Relaxed structures: amorphous SiO2/HfO2 with an oxide layer of 50% Al and 50% Pa

Each slab has the added oxide between SiO2 below and HfO2 above. Learned potentials melted, quenched and relaxed it. DFT then relaxed only its middle, for up to 12 steps.

A slab (Al4Hf24O112Pa4Si24), relaxed in r2SCAN:
168
Lattice="10.5 0 0 0 10.5 0 0 0 29" pbc="T T F"
O 7.592 0.254 5.244
O 5.003 0.852 5.234
O 8.409 8.034 5.249
O 2.281 0.068 5.52
O 10.147 10.115 5.47
O 7.334 5.437 5.621
O 4.732 4.597 5.684
O 6.743 2.852 5.79
Si 8.635 9.6 5.771
Si 6.46 1.243 5.904
Si 3.574 0.929 6.032
O 3.147 2.494 5.987
O 2.041 4.934 5.957
O 9.927 5.965 6.054
Si 8.407 6.592 6.08
Si 6.264 4.363 6.239
Si 3.355 4.049 6.372
Si 0.918 10.482 6.418
Si 0.693 5.272 6.825
O 0.814 1.424 7.141
O 8.428 9.501 7.381
O 3.861 0.274 7.508
O 6.341 0.931 7.497
O 0.218 3.897 7.49
O 7.872 6.981 7.572
O 0.94 9.397 7.622
O 5.873 8.886 7.688
O 6.105 4.55 7.871
O 3.555 4.084 7.998
O 1.153 6.205 8.053
Si 7.405 8.448 8.076
Si 5.293 10.36 8.149
Si 0.314 2.493 8.231
O 9.287 2.164 8.624
Si 4.897 4.13 8.912
Si 0.547 9.437 9.208
O 1.211 2.463 9.609
O 5.308 2.727 9.624
Si 1.114 6.622 9.599
O 9.729 10.299 9.571
O 0.211 7.951 9.684
O 7.503 8.473 9.683
O 5.142 10.4 9.721
Si 9.046 1.212 9.91
O 4.596 5.121 10.137
O 2.624 6.908 10.075
O 1.798 9.99 10.086
O 7.483 1.28 10.214
O 5.097 7.601 10.397
O 0.391 5.562 10.555
Si 6.402 2.364 10.766
Si 3.998 6.477 10.8
Si 6.603 7.898 10.896
O 9.812 1.76 11.237
Si 0.846 2.275 11.201
O 7.091 3.735 11.243
Si 5.197 10.318 11.301
O 7.294 6.551 11.427
Si 2.159 10.112 11.664
O 5.647 1.323 11.851
O 6.326 9.251 11.862
O 3.761 9.951 11.896
O 1.835 1.221 12.003
O 0.957 3.619 12.059
Si 0.219 5.087 12.098
Si 7.512 5.072 12.126
O 9.122 4.943 12.34
O 3.807 6.388 12.388
O 1.389 9.092 12.594
O 1.032 5.935 13.21
O 6.551 5.073 13.374
O 3.384 3.849 13.547
O 7.089 2.444 14.149
Hf 2.963 5.754 14.065
Al 0.928 8.323 14.087
O 9.697 7.783 14.222
Pa 6.256 0.594 14.361
O 4.2 1.088 14.369
O 0.331 2.35 14.409
O 8.619 0.51 14.469
Pa 2.457 2.329 14.501
O 8.899 4.615 15.035
Al 6.144 5.266 15.002
O 2.301 7.605 14.993
O 7.163 9.162 14.98
Al 9.037 9.351 14.986
O 0.445 9.759 15.109
Pa 8.943 2.551 15.305
O 4.513 5.936 15.418
O 2.146 4.346 15.741
Hf 9.192 6.438 15.748
O 7.147 6.568 15.655
O 5.892 4.064 16.268
O 4.701 8.698 16.334
O 6.275 1.086 16.353
O 2.167 1.418 16.362
Al 3.14 7.971 16.549
O 0.481 6.137 16.591
O 9.168 8.491 16.582
Hf 6.498 8.201 16.68
Hf 0.829 0.092 16.844
Si 1.036 4.66 16.896
O 9.632 1.133 17.018
O 10.333 3.575 16.956
Hf 4.736 5.206 17.533
O 2.309 9.226 17.52
O 7.914 2.903 17.603
Hf 5.928 2.481 17.744
O 3.156 6.545 17.697
O 3.976 3.142 17.878
O 8.676 6.349 17.93
O 5.946 6.744 18.145
O 7.379 9.264 18.172
O 1.532 4.525 18.462
Hf 9.482 8.171 18.566
Pa 9.495 2.572 18.823
O 0.187 9.873 18.752
O 6.078 4.361 18.909
O 0.929 1.956 18.997
O 5.769 1.158 19.225
Hf 2.718 2.709 19.381
Hf 7.405 5.827 19.416
O 0.703 7.488 19.427
Hf 2.208 6.213 19.527
Hf 2.028 9.471 19.55
Hf 6.942 10.256 19.749
O 3.08 0.737 19.935
O 8.554 0.825 19.99
O 8.759 4.378 19.985
O 3.266 7.922 20.036
O 3.363 4.521 20.089
O 8.291 7.793 20.098
O 2.063 2.613 21.67
O 7.311 2.616 21.681
O 2.06 6.117 21.674
O 7.307 6.119 21.687
O 2.058 9.608 21.67
O 7.306 9.612 21.683
O 4.591 2.612 21.871
O 9.838 2.614 21.875
O 4.59 6.112 21.868
O 9.836 6.114 21.875
O 4.587 9.61 21.876
O 9.834 9.61 21.879
Hf 3.478 0.861 22.153
Hf 8.726 0.862 22.165
Hf 3.476 4.362 22.153
Hf 8.724 4.363 22.168
Hf 3.473 7.86 22.156
Hf 8.72 7.862 22.169
Hf 0.816 2.61 23.259
Hf 6.061 2.611 23.265
Hf 0.811 6.111 23.261
Hf 6.055 6.111 23.268
Hf 0.814 9.608 23.26
Hf 6.059 9.61 23.268
O 2.109 0.858 23.624
O 7.356 0.864 23.636
O 2.109 4.357 23.627
O 7.356 4.359 23.642
O 2.109 7.864 23.634
O 7.356 7.866 23.648
O 4.914 0.863 23.687
O 10.169 0.862 23.688
O 4.913 4.364 23.685
O 10.168 4.364 23.689
O 4.912 7.858 23.687
O 10.167 7.859 23.692

A slab (Al4Hf24O112Pa4Si24), relaxed in r2SCAN:
168
Lattice="10.5 0 0 0 10.5 0 0 0 29" pbc="T T F"
O 1.678 7.81 5.109
O 2.26 10.498 5.341
O 1.025 2.388 5.551
O 1.518 5.007 5.606
O 9.948 6.637 5.574
O 4.038 8.484 5.761
O 7.526 5.428 5.88
Si 1.042 6.544 5.89
Si 2.509 8.99 5.867
Si 2.102 1.363 6.216
O 3.497 2.172 6.206
O 5.216 6.1 6.241
O 5.747 3.474 6.281
Si 0.705 3.779 6.326
O 9.637 4.157 6.299
O 5.687 0.768 6.366
Si 9.001 5.64 6.428
Si 6.244 4.941 6.727
Si 4.978 2.168 6.821
Si 4.938 7.596 6.769
O 6.199 8.6 7.041
O 2.074 9.091 7.419
O 1.365 6.654 7.489
Si 6.011 10.142 7.508
O 1.629 1.094 7.765
O 0.963 3.523 7.928
O 8.922 6.267 7.92
O 4.189 7.248 8.137
O 7.383 0.137 8.175
O 9.574 1.588 8.225
O 6.573 4.87 8.334
Si 1.471 7.997 8.414
O 4.911 2.234 8.464
O 4.709 10.22 8.533
Si 0.591 2.062 8.568
O 10.448 8.305 8.841
Si 8.236 1.189 9.043
O 7.321 2.491 9.035
Si 9.621 6.885 9.248
Si 4.639 1.014 9.501
Si 7.135 3.975 9.566
Si 3.92 7.334 9.715
O 2.364 7.8 9.76
O 0.109 5.705 9.86
O 0.415 2.754 10.084
O 8.582 4.306 10.178
O 8.497 7.326 10.336
O 3.327 1.239 10.435
O 4.163 5.92 10.448
O 8.712 0.698 10.494
Si 10.191 4.215 10.493
O 4.899 8.364 10.491
O 5.85 0.828 10.565
O 6.024 4.06 10.742
Si 4.675 4.696 11.347
O 3.422 3.68 11.382
Si 3.336 2.133 11.822
Si 8.257 7.695 11.908
Si 8.635 0.353 12.065
O 10.4 4.269 12.07
Si 5.254 8.297 12.073
Si 5.813 0.76 12.184
O 8.583 9.252 12.168
O 6.659 7.499 12.27
O 7.3 1.043 12.709
O 4.711 1.827 12.673
O 5.375 9.788 12.67
O 2.119 1.813 12.778
O 9.19 6.795 12.845
O 3.942 7.66 12.802
O 9.845 0.97 12.903
O 5.036 5.069 12.889
Al 10.133 5.435 13.273
O 1.538 9.508 13.424
Hf 0.935 0.819 13.943
O 1.311 5.699 13.979
Pa 2.362 7.801 14.197
Si 4.979 5.116 14.48
O 9.613 4.621 14.778
O 3.595 4.407 15.076
O 5.097 6.605 15.062
O 6.083 4.121 15.228
O 8.915 9.733 15.166
O 1.218 2.442 15.372
O 7.926 1.971 15.629
O 0.774 7.741 15.555
O 3.42 8.838 15.627
Pa 1.293 4.511 15.802
O 6.192 9.292 15.803
O 4.416 1.262 15.861
Hf 8.117 3.885 15.866
Al 6.321 7.524 15.886
O 0.779 0.043 15.957
O 7.878 6.731 15.951
Al 10.268 9.064 16.019
Hf 7.796 0.181 16.348
Hf 4.553 3.126 16.482
Hf 4.415 10.047 16.724
O 10.018 3.391 17.07
Hf 0.946 1.576 17.317
O 2.075 5.79 17.265
O 2.584 3.15 17.432
O 9.39 8.621 17.54
O 6.095 2.54 17.709
O 7.714 4.695 17.672
O 2.643 0.393 17.834
O 9.458 0.683 17.793
O 4.635 4.644 17.847
O 6.231 7.351 17.773
Hf 8.304 6.825 17.887
O 6.257 10.329 18.036
O 10.058 5.908 18.095
Al 1.124 6.589 18.525
O 4.069 8.648 18.497
O 1.206 8.254 19.005
O 0.691 2.731 19.228
Pa 9.58 3.918 19.227
Hf 6.189 4.452 19.227
Hf 3.152 4.269 19.264
Hf 9.536 9.787 19.294
Hf 6.17 1.484 19.377
Hf 2.538 9.697 19.414
O 7.974 8.249 19.527
Pa 5.932 8.556 19.478
O 7.661 2.959 19.7
O 4.672 2.972 19.819
O 1.35 5.425 19.843
O 0.812 0.189 19.879
O 7.871 5.636 19.872
O 4.584 0.171 19.972
O 7.886 0.323 19.967
O 4.553 5.696 19.98
O 2.728 9.569 21.546
O 6.225 9.572 21.546
O 9.728 9.574 21.544
O 2.726 4.319 21.557
O 6.228 4.319 21.558
O 9.729 4.321 21.56
O 2.727 1.595 21.74
O 6.227 1.596 21.744
O 9.727 1.6 21.742
O 6.229 6.844 21.75
O 9.728 6.846 21.74
O 2.728 6.843 21.751
Hf 0.977 0.481 22.028
Hf 4.476 0.479 22.026
Hf 7.978 0.482 22.027
Hf 0.977 5.729 22.041
Hf 4.478 5.729 22.042
Hf 7.978 5.728 22.042
Hf 2.728 3.061 23.136
Hf 6.228 3.061 23.138
Hf 9.728 3.062 23.14
Hf 2.728 8.318 23.133
Hf 6.229 8.318 23.132
Hf 9.728 8.316 23.127
O 0.979 4.355 23.513
O 4.476 4.354 23.511
O 7.976 4.354 23.514
O 0.976 9.607 23.498
O 4.476 9.608 23.5
O 7.974 9.607 23.496
O 0.977 1.912 23.558
O 4.476 1.913 23.556
O 7.977 1.912 23.56
O 0.973 7.167 23.562
O 4.478 7.168 23.565
O 7.981 7.168 23.562

A slab (Al4Hf24O112Pa4Si24), relaxed in r2SCAN:
168
Lattice="10.5 0 0 0 10.5 0 0 0 29" pbc="T T F"
O 5.72 2.302 5.134
O 0.426 2.668 5.069
O 3.056 2.138 5.191
O 8.345 2.953 5.222
O 6.562 4.777 5.7
Si 6.883 3.196 5.829
Si 9.728 3.36 5.93
Si 4.426 1.811 5.982
Si 1.737 2.535 6.025
O 4.343 6.039 6.024
O 10.031 4.957 6.055
O 3.531 8.483 6.102
O 1.696 6.511 6.203
O 4.562 0.267 6.359
Si 3.181 6.99 6.604
Si 5.746 5.693 6.749
O 1.871 3.975 6.793
Si 0.891 5.282 6.895
O 1.403 1.349 7.101
O 6.633 6.939 7.237
Si 4.098 9.515 7.225
O 4.299 2.592 7.405
O 6.863 2.815 7.424
O 9.836 2.84 7.484
O 9.449 0.381 7.959
Si 0.095 1.511 8.057
O 5.412 4.876 8.11
O 5.341 8.984 8.114
Si 5.512 3.273 8.224
O 3.284 7.019 8.239
O 7.892 8.933 8.286
O 0.522 5.616 8.433
Si 6.588 8.017 8.441
O 2.936 9.624 8.377
Si 8.677 10.033 9.15
Si 2.814 8.236 9.234
O 0.589 1.717 9.557
O 1.34 7.782 9.698
O 5.65 3.037 9.797
Si 0.722 6.286 9.874
O 6.417 7.323 9.855
O 7.818 0.555 10.104
O 9.466 9.155 10.278
O 9.755 6.522 10.498
O 3.717 8.367 10.539
O 1.582 5.389 10.918
Si 0.704 1.608 11.143
Si 6.291 3.593 11.199
O 7.752 2.869 11.347
Si 9.373 7.879 11.283
O 6.513 5.213 11.357
Si 6.548 6.838 11.385
O 1.914 0.599 11.509
Si 8.188 1.323 11.507
O 9.784 1.159 11.765
O 1.044 3.022 11.783
O 7.923 7.536 11.932
Si 3.914 8.197 12.121
O 5.308 3.022 12.296
Si 1.486 4.474 12.261
O 5.367 7.5 12.284
O 10.481 8.166 12.436
O 2.766 7.284 12.809
O 3.773 9.697 12.796
O 7.509 0.696 12.851
Si 2.556 0.28 12.967
O 2.896 4.376 13.088
O 0.455 5.027 13.4
Al 4.084 3.085 13.456
O 3.146 1.59 13.714
Si 0.112 9 13.8
O 1.272 10.159 13.8
O 9.141 9.53 14.127
Si 7.822 10.427 14.25
O 8.343 3.55 14.658
Al 9.979 4.15 14.653
Pa 2.466 6.383 14.7
O 6.491 9.613 14.658
O 4.453 6.103 14.839
O 4.986 3.308 14.977
O 0.562 8.101 15.08
O 0.656 2.894 15.187
O 3.215 8.447 15.206
O 8.215 0.954 15.479
Hf 6.923 2.828 15.764
O 9.983 5.431 15.87
Al 4.758 4.814 16.026
Pa 4.786 9.709 15.979
O 2.901 4.573 16.069
O 2.753 0.401 16.215
O 5.676 1.113 16.532
Pa 2.132 2.461 16.478
Hf 1.719 9.089 16.556
O 6.388 4.491 16.7
O 1.826 6.807 16.86
Al 8.983 0.878 17.107
O 0.262 0.71 17.247
O 4.616 5.898 17.589
O 3.399 8.92 17.635
O 7.862 2.204 17.667
Pa 9.797 6.274 17.669
O 5.784 9.244 17.729
O 1.097 3.819 17.772
O 7.894 7.31 17.759
O 3.766 3.189 17.947
O 8.35 4.799 18.234
Hf 2.765 5.434 18.218
O 8.211 10.176 18.166
O 0.703 8.849 18.28
Hf 6.487 5.856 18.408
Hf 6.357 0.672 18.465
O 4.357 0.543 19.061
O 0.928 5.848 19.138
Hf 0.612 0.334 19.313
Hf 4.389 8.822 19.427
O 9.863 2.011 19.508
O 3.053 7.127 19.538
Hf 7.912 8.578 19.52
O 2.014 1.797 19.58
Hf 7.998 3.312 19.619
O 6.065 7.456 19.587
O 6.17 2.229 19.72
O 9.553 7.317 19.656
Hf 4.042 2.417 19.763
Hf 0.783 3.533 19.756
O 6.453 4.703 20.04
Hf 1.15 7.771 19.954
O 2.751 4.283 20.111
O 2.343 9.61 20.173
O 6.335 9.879 20.174
O 9.592 4.434 20.319
O 9.716 9.795 20.267
O 0.899 3.277 21.835
O 4.401 3.277 21.831
O 7.909 3.275 21.835
O 0.899 8.528 21.824
O 4.4 8.529 21.825
O 7.904 8.524 21.827
O 0.899 0.555 22.018
O 4.403 0.555 22.021
O 7.902 0.552 22.016
O 0.897 5.802 22.027
O 4.399 5.801 22.028
O 7.901 5.801 22.027
Hf 2.647 4.688 22.317
Hf 6.149 4.689 22.319
Hf 9.649 4.684 22.322
Hf 2.649 9.941 22.305
Hf 6.151 9.938 22.308
Hf 9.65 9.934 22.305
Hf 0.899 2.02 23.414
Hf 4.402 2.024 23.413
Hf 7.902 2.017 23.414
Hf 0.898 7.276 23.41
Hf 4.397 7.277 23.411
Hf 7.9 7.274 23.413
O 2.65 0.873 23.833
O 6.154 0.873 23.837
O 9.648 0.868 23.834
O 2.651 3.314 23.788
O 6.149 3.315 23.788
O 9.65 3.312 23.797
O 2.647 6.127 23.841
O 6.149 6.129 23.84
O 9.647 6.125 23.844
O 2.646 8.568 23.777
O 6.146 8.569 23.783
O 9.65 8.567 23.783

A slab (Al4Hf24O112Pa4Si24), relaxed in r2SCAN:
168
Lattice="10.5 0 0 0 10.5 0 0 0 29" pbc="T T F"
O 8.34 2.939 5.078
O 9.342 5.638 5.317
O 2.795 9.296 5.508
O 0.24 7.899 5.641
O 4.373 0.968 5.666
O 0.444 3.66 5.676
Si 9.357 4.074 5.764
O 2.63 5.498 5.782
O 7.881 7.636 6.038
O 5.598 9.187 6.088
O 5.832 3.13 6.206
Si 9.432 7.019 6.185
Si 4.148 9.952 6.213
O 2.979 3.093 6.283
Si 1.805 4.212 6.408
O 5.072 6.774 6.376
Si 1.552 8.604 6.381
Si 4.413 2.364 6.514
Si 7.42 2.819 6.486
Si 6.339 7.835 6.652
Si 3.541 6.37 6.831
O 8.438 3.956 7.162
O 2.469 7.542 7.245
O 0.802 9.751 7.244
O 7.462 1.465 7.419
O 9.897 6.681 7.725
O 3.784 10.035 7.806
O 1.189 4.68 7.865
O 4.423 2.023 8.103
O 3.766 5.393 8.105
O 6.7 7.83 8.23
Si 0.62 0.262 8.484
O 9.77 1.144 8.47
O 1.883 1.278 8.484
Si 3.447 0.871 8.667
Si 0.252 5.694 8.726
Si 8.202 1.289 8.874
O 6.08 5.291 9.319
Si 4.488 5.672 9.519
Si 6.466 6.913 9.534
O 7.734 10.298 9.474
O 1.339 6.41 9.732
O 9.599 5.221 9.767
O 0.576 10.102 9.945
O 4.894 7.226 9.962
O 3.597 0.341 10.202
O 8.007 1.949 10.364
O 3.5 5.106 10.643
O 7.695 6.95 10.568
Si 7.874 0.362 11.015
Si 2.06 5.769 11.038
Si 8.905 5.961 11.042
Si 0.305 0.344 11.385
O 1.187 4.563 11.64
O 0.231 1.956 11.72
O 9.278 10.398 11.733
Si 3.235 0.088 11.779
O 8.411 4.665 11.922
O 9.868 6.806 12.025
O 6.737 10.496 12.046
O 2.284 6.993 12.135
O 1.653 10.377 12.135
O 6.165 3.064 12.302
O 3.793 9.173 12.427
O 3.757 1.404 12.483
Si 7.327 3.95 12.908
Al 4.59 2.781 12.977
Si 3.445 7.742 13.063
Pa 0.189 3.501 13.16
O 4.818 6.908 13.182
O 3.968 4.402 13.251
Al 6.908 9.999 13.695
O 8.346 3.075 13.826
O 6.588 5.175 13.755
Si 4.971 5.454 13.891
Pa 0.288 7.301 13.933
O 0.033 9.283 13.935
O 0.855 5.364 14.096
O 7.484 8.37 14.074
O 1.654 2.534 14.207
O 5.399 10.319 14.484
O 8.097 0.484 14.614
O 2.718 7.532 14.554
O 4.686 2.472 14.753
O 9.085 6.125 14.857
Al 9.478 10.036 15.133
Si 5.104 1.031 15.427
O 4.738 5.602 15.516
Pa 7.509 7.036 15.637
O 9.994 3.586 15.671
Hf 8.37 2.339 15.806
Hf 2.705 2.685 15.879
O 9.382 8.476 16.034
O 10.055 0.849 16.12
Al 2.873 6.408 16.061
O 2.25 4.687 16.212
O 7.123 4.036 16.309
O 3.802 0.916 16.41
O 6.333 1.39 16.488
O 1.053 6.916 16.559
O 6.356 8.189 16.779
Hf 0.275 4.965 16.86
O 1.467 2.237 17.345
Hf 5.548 4.519 17.304
O 3.75 6.783 17.513
O 4.004 3.137 17.601
O 9.162 6.35 17.749
Hf 10.297 8.143 17.814
O 8.96 2.411 17.867
Hf 10.475 0.982 18.14
O 9.154 9.85 18.082
Hf 5.12 1.353 18.214
O 1.257 9.465 18.323
O 4.445 9.857 18.28
O 6.326 6 18.389
Hf 5.039 7.891 18.436
O 0.819 4.492 18.689
O 6.18 3.184 18.757
O 6.727 0.809 19.316
Pa 2.382 3.2 19.402
Hf 7.915 2.699 19.548
Hf 8.003 6.397 19.497
Hf 2.81 9.967 19.547
O 1.398 1.225 19.642
O 6.759 8.166 19.624
Hf 7.932 9.79 19.63
O 3.908 1.267 19.914
O 9.346 7.988 19.867
O 9.206 1.066 20.044
O 3.763 4.471 20.013
O 8.672 4.559 19.974
O 3.783 8.236 20.047
O 2.684 2.858 21.68
O 7.935 2.858 21.67
O 2.685 6.357 21.681
O 7.936 6.358 21.67
O 2.684 9.86 21.68
O 7.935 9.859 21.67
O 5.21 2.854 21.875
O 10.462 2.855 21.87
O 5.21 6.353 21.873
O 10.463 6.355 21.868
O 5.21 9.854 21.875
O 10.461 9.854 21.871
Hf 4.097 1.104 22.167
Hf 9.349 1.104 22.155
Hf 4.097 4.603 22.166
Hf 9.349 4.604 22.154
Hf 4.098 8.104 22.165
Hf 9.349 8.104 22.154
Hf 1.432 2.853 23.263
Hf 6.686 2.853 23.257
Hf 1.431 6.353 23.262
Hf 6.685 6.353 23.256
Hf 1.432 9.853 23.263
Hf 6.686 9.853 23.257
O 2.726 1.107 23.639
O 7.979 1.106 23.627
O 2.726 4.604 23.638
O 7.979 4.606 23.625
O 2.726 8.106 23.637
O 7.978 8.105 23.624
O 0.285 1.104 23.683
O 5.539 1.103 23.688
O 0.285 4.605 23.684
O 5.539 4.604 23.688
O 0.284 8.103 23.685
O 5.538 8.103 23.688

A slab (Al4Hf24O112Pa4Si24), relaxed in r2SCAN:
168
Lattice="10.5 0 0 0 10.5 0 0 0 29" pbc="T T F"
O 6.88 1.986 5.29
O 9.453 3.037 5.28
O 0.9 5.006 5.384
O 8.8 5.603 5.505
O 7.811 8.13 5.525
O 8.746 0.333 5.663
O 3.539 5.602 5.682
O 6.226 5.941 5.784
O 4.389 0.881 5.943
Si 8.409 1.913 5.866
Si 9.922 4.499 5.9
O 1.839 7.519 5.894
O 4.967 3.49 5.989
Si 2.026 5.938 6.147
Si 7.684 6.596 6.127
Si 5.539 1.998 6.213
O 10.185 8.838 6.213
O 2.057 10.131 6.195
Si 4.941 5.082 6.3
Si 8.664 9.329 6.274
Si 1.22 8.806 6.637
Si 3.386 0.126 6.984
O 8.416 2.32 7.437
O 10.035 4.465 7.529
O 1.813 5.718 7.748
O 7.998 6.759 7.741
O 3.985 9.291 7.67
O 5.978 1.661 7.759
O 8.048 9.364 7.794
O 4.933 5.23 7.903
O 3.024 1.074 8.228
O 1.68 3.224 8.326
O 1.264 8.725 8.258
Si 0.859 4.606 8.443
O 5.887 7.891 8.452
Si 7.259 2.281 8.553
Si 7.469 8.053 8.593
Si 4.512 8.521 8.971
Si 2.787 2.373 9.144
O 6.756 3.7 9.17
Si 5.247 4.327 9.191
O 4.18 3.155 9.297
O 3.521 7.346 9.448
O 7.844 1.257 9.647
Si 0.734 9.032 9.795
O 9.713 9.657 9.894
O 0.575 4.674 10.005
O 7.683 8.035 10.177
O 4.883 9.462 10.296
O 10.413 1.529 10.396
O 5.011 5.351 10.418
Si 9.091 0.583 10.452
O 8.884 5.801 10.468
O 0.839 7.633 10.646
O 1.648 10.086 10.61
O 2.388 2.056 10.685
Si 3.941 6.487 10.735
Si 9.947 4.811 11.12
Si 1.245 1.056 11.247
Si 8.1 6.96 11.304
O 2.654 5.867 11.494
Si 1.318 6.781 11.927
O 4.392 7.603 11.884
Si 4.827 9.27 11.933
O 8.529 0.692 11.973
O 9.347 3.599 11.968
O 6.891 6.146 11.966
O 0.245 5.607 12.336
O 6.736 3.328 12.382
O 9.049 7.677 12.357
Al 8.172 2.332 12.53
O 3.745 10.262 12.589
O 0.938 1.082 12.83
Si 6.474 4.85 12.887
O 6.022 9.154 13.02
O 4.936 5.159 13.238
O 1.861 7.453 13.27
Hf 3.703 6.62 13.694
Al 9.326 8.063 13.991
Al 10.232 0.795 14.13
O 8.959 2.151 14.136
Al 3.576 0.505 14.159
O 7.497 5.053 14.155
O 10.292 9.477 14.3
Pa 9.517 4.549 14.403
O 3.37 2.157 14.735
O 0.812 3.697 14.819
O 7.852 8.199 14.886
O 9.834 6.674 15.041
O 3.095 5.448 15.135
O 4.528 7.69 15.149
Hf 6.055 9.026 15.099
O 5.01 0.175 15.213
O 2.511 10.168 15.305
Hf 2.522 3.596 15.707
O 10.343 0.821 15.951
Hf 0.937 9.35 16.165
O 8.85 4.177 16.278
Hf 3.688 6.454 16.846
O 1.94 7.583 16.939
O 7.202 0.86 16.957
Pa 8.471 7.134 16.955
Pa 8.814 2.012 17.116
O 2.056 2.282 17.144
O 6.955 8.668 17.105
Pa 3.713 0.871 17.185
O 4.999 2.597 17.219
O 5.596 6.28 17.296
O 9.836 8.659 17.385
O 2.617 4.787 17.571
O 1.614 10.232 17.829
O 10.226 6.001 17.968
O 4.878 10.025 18.055
O 10.331 3.156 18.251
O 7.811 3.294 18.614
O 7.882 6.15 18.724
Hf 6.855 10.109 18.689
O 8.889 0.29 18.77
Hf 1.497 6.679 18.808
O 3.592 6.848 18.885
Hf 1.818 3.066 19.026
Hf 5.544 2.944 19.131
O 3.61 2.203 19.219
Hf 9.296 4.624 19.165
Hf 5.628 6.654 19.262
Hf 0.19 10.132 19.283
O 6.334 1.261 19.76
O 1.02 1.365 19.821
O 5.908 4.792 19.83
O 1.048 4.861 19.803
O 0.94 8.3 19.777
O 6.488 8.404 19.771
O 10.175 3.099 21.446
O 10.174 6.602 21.446
O 10.176 10.104 21.45
O 4.926 3.104 21.454
O 4.926 6.604 21.453
O 4.927 10.106 21.453
O 2.206 3.105 21.641
O 7.455 3.106 21.647
O 2.205 6.603 21.646
O 2.207 10.102 21.644
O 7.457 10.108 21.648
O 7.455 6.607 21.653
Hf 1.092 1.353 21.927
Hf 6.341 1.357 21.937
Hf 1.093 4.852 21.928
Hf 6.343 4.856 21.938
Hf 1.093 8.353 21.929
Hf 6.344 8.357 21.936
Hf 3.677 3.103 23.037
Hf 8.931 3.103 23.034
Hf 3.68 6.602 23.038
Hf 8.933 6.604 23.037
Hf 3.679 10.103 23.036
Hf 8.93 10.106 23.036
O 4.977 1.353 23.413
O 10.229 1.354 23.406
O 4.978 4.855 23.412
O 10.229 4.851 23.403
O 10.229 8.349 23.405
O 4.977 8.353 23.409
O 2.534 1.356 23.453
O 7.786 1.357 23.461
O 2.534 4.853 23.458
O 7.788 4.854 23.464
O 2.535 8.354 23.459
O 7.787 8.36 23.463
